Relaxed structures from a DFT study of Cu on Si's site in SiC (P63mc)

They can include metastable forms and reference structures, such as a clean host or a free molecule. Learned potentials proposed many of the starting structures, and made any amorphous part.

A periodic cell (C48CuSi47, charge -3), relaxed in r2SCAN:
96
Lattice="0 0 10.0772 9.2335 5.3309 0 0 10.6619 0" pbc="T T T"
Cu 0.003 0.001 0.072
C 1.537 2.667 1.886
C 4.615 2.666 1.885
C -0.001 5.332 1.885
C 3.077 5.331 1.888
C 6.155 5.33 1.885
C 1.541 7.997 1.885
C 4.616 7.996 1.885
C 7.695 7.998 1.886
C 3.079 10.661 1.886
C 6.155 10.662 1.889
C 7.694 13.328 1.885
C 0 0 2.074
Si 3.067 1.772 2.508
Si 1.537 4.436 2.507
Si 4.622 4.446 2.508
Si 7.721 4.458 2.512
Si -0.001 7.117 2.508
Si 3.07 7.111 2.508
Si 6.162 7.103 2.508
Si 9.232 7.075 2.512
Si 1.51 9.789 2.512
Si 4.609 9.776 2.508
Si 7.693 9.766 2.507
Si 6.16 12.443 2.507
C 3.073 1.774 4.411
C 1.536 4.449 4.407
C 4.611 4.439 4.407
C 7.674 4.431 4.43
C 0 7.113 4.411
C 3.083 7.104 4.408
C 6.159 7.106 4.411
C 9.232 7.132 4.429
C 1.56 9.761 4.429
C 4.622 9.769 4.408
C 7.694 9.78 4.407
C 6.149 12.437 4.406
Si 0.001 0 5.03
Si 1.53 2.67 5.043
Si 4.611 2.662 5.038
Si -0.001 5.338 5.038
Si 3.078 5.33 5.035
Si 6.156 5.322 5.043
Si 1.547 8.002 5.044
Si 4.623 7.993 5.037
Si 7.703 8.001 5.044
Si 3.078 10.652 5.044
Si 6.155 10.663 5.035
Si 7.687 13.333 5.043
C 0.001 0 6.917
C 1.539 2.676 6.917
C 4.615 2.664 6.926
C -0.001 5.334 6.925
C 3.078 5.331 6.922
C 6.147 5.328 6.916
C 1.548 7.99 6.916
C 4.62 7.995 6.924
C 7.693 8.007 6.916
C 3.087 10.657 6.917
C 6.156 10.662 6.922
C 7.687 13.322 6.916
Si 1.542 0.89 7.588
Si 0 3.549 7.56
Si 3.074 3.553 7.569
Si 6.161 3.558 7.56
Si 1.54 6.224 7.569
Si 4.622 6.217 7.57
Si 7.695 6.221 7.588
Si 0.002 8.883 7.588
Si 3.075 8.887 7.56
Si 6.161 8.884 7.57
Si 4.614 11.547 7.57
Si 7.695 11.556 7.57
C 1.663 0.959 9.394
C 7.576 6.29 9.393
C 0.002 8.745 9.393
C 0 3.553 9.451
C 3.089 3.574 9.458
C 6.159 3.557 9.45
C 1.55 6.199 9.458
C 4.596 6.222 9.458
C 3.078 8.885 9.45
C 6.144 8.905 9.459
C 7.686 11.533 9.458
C 4.64 11.55 9.459
Si 1.541 2.629 10.058
Si 4.62 2.668 10.065
Si 0 5.325 10.065
Si 3.078 5.332 10.072
Si 6.189 5.353 10.058
Si 1.506 8.013 10.057
Si 4.612 8 10.066
Si 7.693 7.959 10.058
Si 3.048 10.682 10.058
Si 6.156 10.662 10.072
Si 7.729 13.346 10.057

A periodic cell (C48CuSi47, charge -1, atomic moments summing to 1.3 μB), relaxed in r2SCAN:
96
Lattice="0 0 10.0772 9.2335 5.3309 0 0 10.6619 0" pbc="T T T"
Si 6.162 10.654 -0.001
C 1.546 2.675 1.888
C 4.617 2.667 1.884
C 0.002 5.333 1.885
C 3.079 5.338 1.888
C 6.153 5.33 1.885
C 1.539 8.002 1.887
C 4.619 7.998 1.886
C 7.7 7.995 1.887
C 3.088 10.664 1.889
C 6.16 10.66 1.889
C 7.693 13.325 1.884
C 0.011 0.008 2.003
Si 0.01 1.78 2.518
Si 3.076 1.777 2.515
Si 1.541 4.445 2.515
Si 4.615 4.443 2.514
Si 7.697 4.444 2.509
Si 3.076 7.113 2.515
Si 6.158 7.106 2.513
Si 1.544 9.782 2.518
Si 4.618 9.776 2.517
Si 7.697 9.771 2.515
Si 6.154 12.439 2.514
Si 9.232 12.443 2.514
C 0 1.786 4.423
C 3.075 1.776 4.412
C 1.538 4.446 4.411
C 4.612 4.44 4.409
C 7.688 4.44 4.42
C -0.001 7.11 4.412
C 3.078 7.108 4.411
C 6.155 7.107 4.411
C 1.546 9.771 4.423
C 4.62 9.772 4.412
C 7.695 9.774 4.411
C 6.152 12.437 4.408
Si 0.002 0.002 5.043
Si 1.537 2.668 5.041
Si 4.613 2.663 5.037
Si 0 5.333 5.038
Si 3.076 5.332 5.036
Si 6.152 5.328 5.036
Si 1.541 7.999 5.041
Si 4.617 7.996 5.038
Si 7.697 7.997 5.04
Si 3.079 10.66 5.041
Si 6.156 10.661 5.036
Si 7.69 13.327 5.036
C 0.003 0.001 6.933
C 1.538 2.67 6.922
C 4.612 2.662 6.925
C 3.075 5.33 6.921
C 6.146 5.325 6.916
C 1.539 7.994 6.923
C 4.614 7.995 6.926
C 7.692 7.997 6.923
C 3.081 10.659 6.923
C 6.154 10.659 6.922
C 9.231 10.661 6.925
C 7.685 13.322 6.916
Si 1.547 0.894 7.585
Si 0.001 3.55 7.56
Si 3.075 3.555 7.564
Si 1.537 6.221 7.56
Si 4.613 6.218 7.559
Si 7.686 6.212 7.563
Si 3.074 8.888 7.561
Si 6.155 8.882 7.56
Si 4.617 11.547 7.564
Si 7.692 11.548 7.561
Si 6.153 14.213 7.554
Si 9.223 14.21 7.566
C 1.659 0.962 9.435
C 7.582 6.253 9.412
C 9.203 14.098 9.412
C 6.151 14.212 9.447
C 0.007 3.55 9.453
C 3.091 3.581 9.454
C 1.539 6.216 9.453
C 4.6 6.226 9.452
C 3.077 8.893 9.454
C 6.152 8.885 9.453
C 4.643 11.546 9.455
C 7.688 11.528 9.453
Si 1.559 2.664 10.071
Si 4.616 2.665 10.069
Si -0.001 5.327 10.071
Si 3.078 5.341 10.076
Si 6.148 5.329 10.068
Si 1.527 8.01 10.072
Si 4.612 7.998 10.072
Si 7.703 7.981 10.072
Cu 0.023 10.669 10.07
Si 3.083 10.681 10.072
Si 7.69 13.316 10.067

A periodic cell (C48CuSi47, charge +1), relaxed in r2SCAN:
96
Lattice="0 0 10.0772 9.2335 5.3309 0 0 10.6619 0" pbc="T T T"
Si 1.556 2.694 0.018
Si 3.075 5.348 0
Si 1.542 8.03 0.004
Si 7.726 7.981 0.004
Si 6.169 10.647 0
Si 3.112 10.659 0.018
C 1.558 2.687 1.897
C 4.62 2.668 1.877
C 0.007 5.336 1.881
C 3.082 5.342 1.882
C 6.155 5.333 1.87
C 1.544 8.007 1.885
C 4.624 7.999 1.881
C 7.705 7.996 1.885
C 3.106 10.668 1.896
C 6.167 10.661 1.882
C 7.696 13.326 1.869
C 0.052 0.033 1.966
Si 0.023 1.815 2.516
Si 3.09 1.784 2.522
Si 4.617 4.443 2.509
Si 7.695 4.443 2.466
Si 1.547 4.46 2.524
Si 0.002 7.113 2.509
Si 3.085 7.113 2.516
Si 6.16 7.108 2.509
Si 1.582 9.776 2.514
Si 4.635 9.773 2.524
Si 7.702 9.778 2.516
Si 6.156 12.439 2.509
C 0.003 1.784 4.417
C 3.075 1.776 4.414
C 1.539 4.444 4.415
C 4.611 4.439 4.399
C 7.703 4.447 4.383
C -0.001 7.106 4.402
C 3.078 7.108 4.407
C 6.154 7.109 4.402
C 1.546 9.773 4.416
C 4.617 9.773 4.415
C 7.694 9.774 4.408
C 6.149 12.436 4.398
Si 0.005 0.003 5.017
Si 1.543 2.667 5.039
Si 4.615 2.664 5.03
Si 3.077 5.332 5.032
Si 6.149 5.329 5.008
Si 1.537 7.993 5.028
Si 4.615 7.996 5.032
Si 7.69 7.997 5.028
Si 3.081 10.665 5.038
Si 6.156 10.661 5.032
Si 9.232 10.661 5.033
Si 7.689 13.322 5.008
C 1.532 2.658 6.936
C 4.603 2.658 6.917
C 3.068 5.329 6.918
C 6.14 5.317 6.894
C 9.226 5.326 6.914
C 1.531 7.997 6.92
C 4.61 7.993 6.918
C 7.691 7.989 6.92
C 3.067 10.659 6.935
C 6.149 10.654 6.918
C 9.227 10.657 6.919
C 7.675 13.32 6.894
Si 1.528 6.22 7.548
Si 4.607 6.215 7.542
Si 7.668 6.199 7.528
Si 6.151 8.876 7.548
Si 7.686 11.543 7.542
Si 6.142 14.207 7.533
Si 9.203 14.201 7.529
Si 1.522 0.879 7.57
Si 3.072 3.554 7.554
Si 3.073 8.88 7.554
Si 9.228 8.883 7.554
Si 4.614 11.545 7.553
C 0.011 3.553 9.449
C 3.08 3.575 9.447
C 1.526 6.239 9.443
C 4.6 6.223 9.437
C 7.6 6.212 9.405
C 3.084 8.893 9.449
C 6.165 8.864 9.443
C 4.634 11.54 9.446
C 7.688 11.531 9.437
C 9.18 14.134 9.403
C 6.137 14.203 9.428
C 1.635 0.945 9.484
Cu 0.031 10.676 10.049
Si 4.612 2.662 10.07
Si 6.13 5.308 10.062
Si 4.622 7.99 10.073
Si 9.231 10.667 10.073
Si 7.665 13.31 10.061

A periodic cell (C48CuSi47, charge +1, atomic moments summing to 1.3 μB), relaxed in r2SCAN:
96
Lattice="0 0 10.0772 9.2335 5.3309 0 0 10.6619 0" pbc="T T T"
Si 1.54 2.685 0.013
Si 4.616 2.664 0.005
Si 0.001 5.338 0.003
Si 3.083 5.337 0.008
Si 6.145 5.312 0.012
Si 1.562 8.009 0.014
Si 4.624 7.993 0.003
Si 7.72 8.009 0.016
Cu 0.007 10.663 0.025
Si 3.095 10.65 0.013
Si 6.164 10.66 0.008
Si 7.676 13.322 0.011
C 1.542 2.671 1.891
C 4.615 2.665 1.887
C 0.002 5.334 1.886
C 3.078 5.334 1.888
C 6.152 5.33 1.89
C 1.542 8 1.891
C 4.62 7.997 1.886
C 7.698 7.998 1.892
C 3.083 10.662 1.89
C 6.157 10.661 1.887
C 7.692 13.325 1.889
C 9.231 5.332 2.008
Si 0.005 1.797 2.528
Si 3.078 1.778 2.522
Si 1.54 4.449 2.523
Si 4.612 4.441 2.521
Si 7.678 4.433 2.526
Si -0.001 7.109 2.519
Si 3.082 7.108 2.522
Si 6.156 7.108 2.52
Si 1.557 9.769 2.526
Si 4.622 9.772 2.523
Si 7.696 9.778 2.523
Si 6.151 12.436 2.521
C 0 1.783 4.423
C 3.075 1.776 4.413
C 1.538 4.446 4.413
C 4.614 4.441 4.412
C 7.689 4.439 4.422
C 0 7.109 4.41
C 3.08 7.107 4.413
C 6.156 7.108 4.411
C 1.542 9.771 4.422
C 4.619 9.772 4.413
C 7.694 9.777 4.413
C 6.152 12.438 4.411
Si -0.001 0 5.028
Si 1.541 2.67 5.035
Si 4.614 2.664 5.036
Si 0 5.333 5.036
Si 3.077 5.331 5.036
Si 6.15 5.33 5.032
Si 1.54 7.994 5.032
Si 4.618 7.996 5.036
Si 7.693 8 5.034
Si 3.082 10.662 5.034
Si 6.155 10.662 5.036
Si 7.691 13.323 5.032
C 0 0 6.924
C 1.537 2.671 6.92
C 4.612 2.663 6.924
C 3.077 5.331 6.924
C 6.147 5.325 6.918
C 1.542 7.995 6.92
C 4.616 7.996 6.923
C 7.694 8.001 6.921
C 3.08 10.658 6.92
C 6.154 10.661 6.924
C 9.232 10.662 6.923
C 7.685 13.323 6.918
Si 1.543 0.892 7.539
Si 6.15 3.55 7.55
Si 7.684 6.217 7.533
Si 9.226 14.208 7.533
Si 0.001 3.556 7.552
Si 3.076 3.554 7.553
Si 1.537 6.22 7.55
Si 4.614 6.22 7.551
Si 3.079 8.885 7.551
Si 6.154 8.883 7.55
Si 4.615 11.549 7.552
Si 7.693 11.547 7.551
C 1.623 0.939 9.412
C 0.006 3.56 9.448
C 3.079 3.561 9.448
C 1.536 6.228 9.445
C 4.611 6.224 9.447
C 7.611 6.253 9.41
C 3.086 8.886 9.448
C 6.16 8.878 9.445
C 4.62 11.547 9.447
C 7.694 11.541 9.447
C 9.219 14.127 9.408
C 6.149 14.21 9.446

A periodic cell (C48CuSi47, charge +3), relaxed in r2SCAN:
96
Lattice="0 0 10.0772 9.2335 5.3309 0 0 10.6619 0" pbc="T T T"
Si 1.521 2.696 0.021
Si 0.002 5.343 -0.001
Si 3.084 5.331 0.006
Si 6.142 5.31 0.009
Cu 9.201 5.312 0
Si 1.581 7.989 0.012
Si 4.631 7.988 0
Si 7.71 8.032 0.013
Si 3.1 10.626 0.021
Si 6.162 10.665 0.007
Si 4.614 13.324 0.003
Si 7.672 13.326 0.009
C 1.544 2.673 1.888
C 4.619 2.666 1.881
C 0.002 5.333 1.881
C 3.079 5.33 1.882
C 6.15 5.333 1.883
C 1.545 7.99 1.885
C 4.619 7.998 1.881
C 7.691 8.005 1.887
C 3.088 10.663 1.888
C 6.156 10.665 1.882
C 7.695 13.323 1.882
C 0.011 0.01 1.978
Si 0.002 1.824 2.512
Si 3.086 1.782 2.518
Si 4.61 4.439 2.52
Si 7.659 4.423 2.503
Si 1.542 4.454 2.521
Si 0.003 7.104 2.515
Si 3.09 7.102 2.52
Si 6.153 7.112 2.515
Si 1.58 9.754 2.509
Si 4.629 9.77 2.522
Si 7.695 9.787 2.521
Si 6.15 12.435 2.52
C 3.078 1.778 4.406
C 1.539 4.445 4.41
C 4.615 4.441 4.408
C 7.697 4.444 4.406
C 0.001 7.105 4.403
C 3.081 7.104 4.408
C 6.153 7.11 4.404
C 9.232 7.109 4.414
C 1.538 9.773 4.412
C 4.619 9.773 4.411
C 7.693 9.778 4.409
C 6.154 12.439 4.408
Si 0 0.001 5.013
Si 1.546 2.669 5.022
Si 4.618 2.666 5.032
Si 0 5.33 5.03
Si 3.078 5.33 5.032
Si 6.147 5.338 5.02
Si 1.54 7.987 5.019
Si 4.616 7.997 5.03
Si 7.686 8.003 5.02
Si 3.085 10.668 5.021
Si 6.156 10.663 5.033
Si 7.696 13.318 5.019
C 1.531 2.667 6.92
C 4.612 2.663 6.917
C 0 5.334 6.915
C 3.079 5.328 6.919
C 6.154 5.324 6.916
C 9.227 5.328 6.913
C 1.548 7.995 6.913
C 4.62 7.994 6.915
C 7.698 8.003 6.914
C 3.076 10.653 6.919
C 6.155 10.664 6.92
C 7.688 13.328 6.915
Si 6.147 3.548 7.543
Si 3.078 3.551 7.542
Si 1.538 6.216 7.54
Si 4.613 6.221 7.542
Si 7.686 6.228 7.521
Si 0.004 8.873 7.518
Si 3.087 8.877 7.543
Si 6.152 8.886 7.541
Si 9.232 8.896 7.543
Si 1.534 11.546 7.517
Si 7.695 11.546 7.542
Si 4.615 11.55 7.542
C 3.071 3.542 9.437
C -0.001 3.565 9.44
C 1.541 6.216 9.434
C 4.612 6.22 9.436
C 7.618 6.276 9.418
C 0.015 8.791 9.412
C 3.09 8.876 9.439
C 6.153 8.887 9.435
C 4.604 11.547 9.437
C 7.695 11.545 9.435
C 1.591 11.575 9.431
C 6.149 14.211 9.441

A periodic cell (C48CuSi47, charge -2, atomic moments summing to 0.7 μB), relaxed in r2SCAN:
96
Lattice="0 0 10.0772 9.2335 5.3309 0 0 10.6619 0" pbc="T T T"
Cu 0.003 0.005 0.062
C 1.541 2.667 1.887
C 4.617 2.665 1.885
C 0.002 5.331 1.885
C 3.078 5.334 1.888
C 6.159 5.328 1.885
C 1.54 8.002 1.887
C 4.618 7.997 1.885
C 7.703 7.991 1.884
C 3.08 10.662 1.888
C 6.158 10.659 1.888
C 7.693 13.327 1.887
C 0.007 10.656 2.061
Si 0.008 1.748 2.524
Si 3.072 1.773 2.512
Si 1.539 4.436 2.511
Si 4.621 4.444 2.51
Si 3.072 7.112 2.511
Si 6.162 7.103 2.509
Si 1.522 9.788 2.529
Si 4.612 9.776 2.511
Si 7.697 9.765 2.51
Si 6.159 12.44 2.512
Si 9.232 12.446 2.511
Si 7.719 15.115 2.52
C 0 1.797 4.431
C 3.073 1.775 4.412
C 1.538 4.449 4.408
C 4.61 4.439 4.407
C 7.675 4.431 4.43
C 3.081 7.107 4.409
C 6.158 7.105 4.41
C 1.558 9.762 4.433
C 4.621 9.77 4.408
C 7.695 9.777 4.408
C 6.149 12.435 4.408
C 9.232 12.443 4.411
Si 1.533 2.671 5.043
Si 4.61 2.662 5.037
Si 0 5.337 5.036
Si 3.077 5.332 5.035
Si 6.153 5.322 5.039
Si 1.544 8 5.044
Si 4.621 7.994 5.036
Si 7.701 8 5.04
Si 0.002 10.661 5.029
Si 3.079 10.655 5.044
Si 6.156 10.661 5.035
Si 7.686 13.33 5.04
C 0.002 0.003 6.917
C 1.539 2.676 6.917
C 4.612 2.664 6.926
C 3.075 5.333 6.922
C 6.143 5.327 6.913
C 1.542 7.992 6.921
C 4.617 7.996 6.924
C 7.691 8.004 6.917
C 3.086 10.659 6.919
C 6.156 10.661 6.922
C 9.232 10.664 6.925
C 7.684 13.321 6.916
Si 1.545 0.895 7.585
Si 0.001 3.55 7.557
Si 3.073 3.555 7.566
Si 6.156 3.555 7.556
Si 1.538 6.225 7.563
Si 4.617 6.219 7.564
Si 7.691 6.216 7.561
Si 3.074 8.89 7.559
Si 6.159 8.883 7.562
Si 4.615 11.547 7.566
Si 7.694 11.553 7.565
Si 9.226 14.218 7.567
C 1.652 0.961 9.401
C 6.153 3.552 9.448
C 7.597 6.257 9.388
C 9.211 14.109 9.401
C 0.006 3.552 9.45
C 3.087 3.579 9.457
C 1.541 6.216 9.455
C 4.601 6.225 9.455
C 3.077 8.892 9.452
C 6.152 8.89 9.454
C 4.641 11.548 9.456
C 7.689 11.535 9.456
Si 1.552 2.642 10.062
Si 4.617 2.667 10.069
Si 3.078 5.338 10.075
Si 6.172 5.337 10.063
Si 1.517 8.018 10.068
Si 4.612 7.999 10.069
Si 7.704 7.968 10.063
Si 3.059 10.688 10.063
Si 6.161 10.658 10.075
Si 9.232 10.657 10.069
Si 7.705 13.334 10.066

A periodic cell (C48CuSi47, atomic moments summing to 1.9 μB), relaxed in r2SCAN:
96
Lattice="0 0 10.0772 9.2335 5.3309 0 0 10.6619 0" pbc="T T T"
Si 1.536 2.677 0.004
Si 4.615 2.665 -0.001
Si 3.079 5.333 0.001
Si 6.149 5.325 0.002
Cu 9.231 5.33 0.016
Si 1.553 7.993 0.004
Si 7.699 8.009 0.003
Si 3.087 10.654 0.005
Si 6.157 10.662 0.002
Si 7.687 13.325 0.003
C 1.539 2.67 1.889
C 4.615 2.665 1.886
C 0 5.334 1.886
C 3.078 5.332 1.887
C 6.152 5.329 1.888
C 1.542 7.996 1.89
C 4.62 7.995 1.886
C 7.695 8 1.889
C 3.08 10.66 1.89
C 6.156 10.661 1.887
C 7.69 13.325 1.889
C -0.001 0 2.01
Si -0.001 1.789 2.523
Si 3.075 1.776 2.517
Si 1.538 4.447 2.518
Si 4.612 4.441 2.518
Si 7.682 4.435 2.524
Si 3.08 7.107 2.518
Si 6.157 7.106 2.517
Si 1.548 9.768 2.523
Si 4.618 9.771 2.518
Si 7.694 9.776 2.518
Si 6.151 12.436 2.518
Si 9.232 12.441 2.518
C 0.001 1.783 4.423
C 3.076 1.777 4.412
C 1.538 4.447 4.411
C 4.613 4.441 4.411
C 7.688 4.438 4.424
C 3.08 7.108 4.411
C 6.157 7.106 4.411
C 1.544 9.771 4.424
C 4.619 9.771 4.411
C 7.695 9.775 4.411
C 6.151 12.436 4.411
C 9.232 12.441 4.412
Si 1.54 2.671 5.035
Si 4.616 2.666 5.037
Si -0.001 5.334 5.037
Si 3.078 5.333 5.036
Si 6.151 5.329 5.037
Si 9.232 5.331 5.035
Si 1.541 7.995 5.036
Si 4.62 7.995 5.037
Si 7.694 8 5.036
Si 3.082 10.661 5.035
Si 6.157 10.661 5.037
Si 7.69 13.324 5.037
C 0 0 6.929
C 1.54 2.672 6.92
C 4.615 2.665 6.925
C 0 5.333 6.924
C 3.077 5.333 6.923
C 6.151 5.328 6.921
C 1.544 7.995 6.92
C 4.618 7.996 6.924
C 7.696 8.002 6.92
C 3.083 10.659 6.92
C 6.155 10.661 6.923
C 7.689 13.323 6.922
Si 1.545 0.892 7.545
Si 7.69 6.223 7.548
Si 0.001 8.879 7.548
Si 0.002 3.556 7.554
Si 3.079 3.557 7.556
Si 6.155 3.553 7.554
Si 1.54 6.221 7.555
Si 4.616 6.22 7.556
Si 3.08 8.885 7.555
Si 6.157 8.885 7.555
Si 7.694 11.548 7.556
Si 4.619 11.55 7.556
C 1.633 0.942 9.414
C 0.002 3.559 9.45
C 1.543 6.213 9.449
C 7.599 6.278 9.414
C 0.004 8.774 9.414
C 3.083 8.884 9.45
C 6.151 8.892 9.449
C 4.623 11.551 9.45
C 3.082 3.56 9.45
C 6.154 3.552 9.45
C 4.607 6.222 9.451
C 7.692 11.541 9.451
Si 0 5.334 10.075
Si 4.619 7.995 10.075

A periodic cell (C48CuSi47, charge +2, atomic moments summing to 0.6 μB), relaxed in r2SCAN:
96
Lattice="0 0 10.0772 9.2335 5.3309 0 0 10.6619 0" pbc="T T T"
Si 1.539 2.694 0.005
Si 4.617 2.665 0.002
Si 0.003 5.341 0
Si 3.086 5.335 0.006
Si 6.143 5.312 0.016
Si 1.577 7.998 0.014
Si 4.628 7.992 0.001
Si 7.716 8.026 0.014
Si 3.103 10.645 0.005
Si 6.165 10.664 0.005
Si 7.674 13.322 0.016
C 1.539 2.668 1.881
C 4.614 2.663 1.883
C 0 5.332 1.882
C 3.077 5.33 1.883
C 6.146 5.329 1.891
C 1.542 7.989 1.888
C 4.617 7.995 1.883
C 7.689 8.002 1.888
C 3.08 10.661 1.882
C 6.154 10.661 1.883
C 7.688 13.318 1.891
C 9.213 5.318 1.984
Si 3.079 1.778 2.515
Si 1.539 4.449 2.518
Si 4.607 4.437 2.522
Si 3.085 7.102 2.521
Si 6.151 7.107 2.519
Si 9.232 7.138 2.505
Si 1.565 9.757 2.505
Si 4.622 9.77 2.518
Si 7.693 9.783 2.521
Si 6.147 12.433 2.522
Si 9.231 12.435 2.519
Si 7.66 15.083 2.522
C 3.078 1.778 4.404
C 1.537 4.444 4.407
C 4.612 4.441 4.411
C 7.69 4.44 4.421
C 3.078 7.106 4.41
C 6.153 7.107 4.41
C 9.232 7.105 4.411
C 1.536 9.775 4.411
C 4.617 9.772 4.407
C 7.693 9.775 4.41
C 6.152 12.436 4.411
C 9.232 12.438 4.409
Si 1.545 2.67 5.021
Si 4.616 2.665 5.034
Si -0.001 5.33 5.032
Si 3.076 5.331 5.033
Si 6.147 5.332 5.03
Si 9.231 5.33 5.021
Si 1.537 7.991 5.024
Si 4.616 7.997 5.032
Si 7.689 7.998 5.024
Si 3.085 10.667 5.022
Si 6.155 10.661 5.033
Si 7.692 13.319 5.03
C 0.004 0.003 6.92
C 1.537 2.672 6.912
C 4.615 2.665 6.919
C 0.001 5.333 6.919
C 3.078 5.333 6.919
C 6.153 5.327 6.924
C 1.544 8 6.919
C 4.619 7.996 6.918
C 7.7 8 6.918
C 3.082 10.658 6.913
C 6.157 10.662 6.92
C 7.691 13.327 6.924
Si 1.548 0.895 7.522
Si 0.003 3.561 7.544
Si 3.08 3.557 7.543
Si 1.538 6.22 7.543
Si 4.614 6.222 7.547
Si 7.692 6.222 7.531
Si 0.001 8.883 7.532
Si 3.085 8.884 7.544
Si 6.155 8.885 7.544
Si 7.696 11.547 7.548
Si 4.62 11.551 7.543
Si 6.151 3.551 7.55
C 1.623 0.937 9.404
C 0.005 3.563 9.441
C 3.079 3.558 9.439
C 1.539 6.223 9.438
C 4.614 6.225 9.442
C 7.613 6.264 9.429
C 3.089 8.883 9.441
C 6.158 8.883 9.439
C 4.619 11.548 9.439
C 7.697 11.543 9.442
C 9.232 14.124 9.431
C 6.153 14.213 9.446
Cu 0.012 0.007 10.073

A periodic cell (C48CuSi47, charge -3), relaxed in r2SCAN:
96
Lattice="0 0 10.0772 9.2335 5.3309 0 0 10.6619 0" pbc="T T T"
Si 1.542 2.667 0.045
Si 4.617 2.674 0.009
Si 0 5.315 0.009
Si 3.085 5.327 0.009
Si 6.169 5.338 0.009
Si 1.532 7.992 0.009
Si 4.617 8.005 0.009
Si 7.692 7.998 0.044
Si 0 10.659 0.044
Si 3.064 10.669 0.009
Si 6.148 10.657 0.009
Si 7.702 13.323 0.009
C 1.661 2.736 1.842
C 7.572 8.066 1.84
C -0.001 10.52 1.841
C 3.09 5.349 1.892
C 6.159 5.332 1.888
C 1.547 7.972 1.893
C 4.593 8 1.892
C 3.073 10.663 1.889
C 6.138 10.68 1.893
C 9.231 10.657 1.889
C 4.64 13.328 1.892
C 7.686 13.305 1.892
Si 3.048 1.8 2.502
Si 1.543 4.405 2.502
Si 4.621 4.445 2.508
Si 3.075 7.107 2.509
Si 6.185 7.13 2.501
Cu 9.231 7.109 2.513
Si 7.686 9.735 2.502
Si 1.502 9.785 2.501
Si 4.606 9.777 2.508
Si 6.154 12.437 2.509
Si 9.231 12.429 2.508
Si 7.729 15.118 2.501
C 3.077 1.78 4.411
C 1.54 4.44 4.411
C 4.618 4.443 4.411
C -0.001 7.104 4.411
C 3.077 7.108 4.411
C 6.155 7.111 4.41
C 1.535 9.771 4.41
C 4.612 9.774 4.411
C 7.69 9.77 4.411
C 6.155 12.438 4.411
C 7.697 15.102 4.41
C -0.001 1.776 4.558
Si 0 0.037 5.033
Si 1.506 2.646 5.034
Si 4.611 2.662 5.027
Si 3.073 5.327 5.027
Si 6.168 5.337 5.024
Si 1.538 8.002 5.027
Si 4.622 7.994 5.027
Si 7.727 7.977 5.033
Si 9.232 10.648 5.025
Si 3.066 10.668 5.024
Si 6.16 10.658 5.027
Si 7.695 13.333 5.027
C 1.557 2.676 6.945
C 0 5.327 6.922
C 3.082 5.334 6.919
C 6.157 5.332 6.922
C 1.54 7.99 6.919
C 4.611 7.998 6.919
C 7.676 8.007 6.945
C 0 10.641 6.944
C 3.076 10.663 6.922
C 6.151 10.665 6.919
C 4.622 13.329 6.919
C 7.694 13.321 6.919
Si 1.533 0.892 7.568
Si 0 3.545 7.569
Si 3.086 3.558 7.564
Si 1.54 6.215 7.556
Si 4.621 6.222 7.557
Si 7.702 6.223 7.568
Si 0.001 8.877 7.564
Si 3.074 8.886 7.556
Si 6.149 8.889 7.564
Si 7.694 11.546 7.557
Si 4.614 11.553 7.556
Si 6.161 14.217 7.557
C 3.098 3.565 9.436
C 0.002 8.864 9.435
C 6.139 8.896 9.435
C 1.538 0.89 9.454
C 0.001 3.552 9.454
C 1.542 6.213 9.451
C 4.623 6.226 9.451
C 7.698 6.221 9.453
C 3.071 8.886 9.451
C 7.693 11.544 9.451
C 4.613 11.556 9.451
C 6.165 14.217 9.451

A periodic cell (C48CuSi47, charge -1, atomic moments summing to 1.3 μB), relaxed in r2SCAN:
96
Lattice="0 0 10.0772 9.2335 5.3309 0 0 10.6619 0" pbc="T T T"
Si 1.542 2.667 0.034
Si 4.619 2.666 0.007
Si 0 5.321 0.006
Si 3.081 5.333 0.006
Si 6.155 5.33 0
Si 1.533 7.995 0.001
Si 4.611 8 0.001
Si 7.685 7.988 0.004
Si 3.068 10.667 0.007
Si 6.151 10.658 0
Si 7.695 13.319 0.002
Si 9.221 15.985 0.007
C 7.581 8.021 1.845
C 9.194 15.879 1.846
C 1.65 2.734 1.886
C 0.004 5.322 1.891
C 6.146 5.324 1.884
C 3.087 5.356 1.89
C 1.532 7.992 1.887
C 4.595 8.002 1.886
C 3.07 10.669 1.893
C 6.147 10.657 1.887
C 4.639 13.322 1.89
C 7.685 13.301 1.887
Cu 0.014 1.779 2.496
Si 3.08 1.795 2.521
Si 1.557 4.44 2.521
Si 4.613 4.44 2.514
Si 3.073 7.117 2.516
Si 6.144 7.104 2.508
Si 1.518 9.787 2.512
Si 4.606 9.773 2.514
Si 7.698 9.751 2.513
Si 6.157 12.428 2.516
Si 9.228 12.431 2.514
Si 7.686 15.091 2.507
C 4.617 4.443 4.412
C 1.548 4.451 4.419
C 0.001 7.107 4.412
C 3.079 7.113 4.412
C 6.154 7.108 4.408
C 1.539 9.775 4.41
C 4.615 9.775 4.412
C 7.696 9.773 4.41
C 3.088 12.442 4.419
C 6.159 12.437 4.412
C 7.693 15.102 4.408
C 0.021 1.79 4.523
Si 0.002 0.007 5.028
Si 1.547 2.672 5.042
Si 0.005 5.328 5.035
Si 3.081 5.336 5.036
Si 6.159 5.332 5.03
Si 1.54 8 5.032
Si 4.62 7.998 5.032
Si 7.702 7.995 5.029
Si 3.076 10.667 5.035
Si 6.159 10.66 5.032
Si 4.621 13.327 5.037
Si 7.696 13.328 5.032
C 1.552 2.673 6.942
C 0.002 5.328 6.926
C 3.083 5.335 6.925
C 6.157 5.33 6.92
C 1.54 7.995 6.92
C 4.615 7.999 6.921
C 7.693 7.999 6.931
C 0.001 10.658 6.931
C 3.076 10.664 6.926
C 6.154 10.663 6.921
C 4.622 13.328 6.926
C 7.695 13.323 6.921
Si 1.538 0.894 7.567
Si 0.005 3.551 7.566
Si 3.086 3.559 7.565
Si 1.542 6.219 7.557
Si 4.621 6.223 7.556
Si 7.696 6.219 7.556
Si 0.001 8.88 7.553
Si 3.077 8.887 7.556
Si 6.154 8.887 7.553
Si 7.696 11.546 7.556
Si 4.617 11.552 7.558
Si 6.16 14.216 7.556
C 4.619 6.224 9.449
C 7.69 6.215 9.444
C 6.145 8.889 9.438
C 6.16 14.214 9.45
C 9.231 14.202 9.437
C 1.532 0.891 9.461
C 0 3.547 9.461
C 3.089 3.56 9.452
C 1.54 6.216 9.452
C 3.072 8.888 9.451
C 7.694 11.542 9.45
C 4.613 11.551 9.453
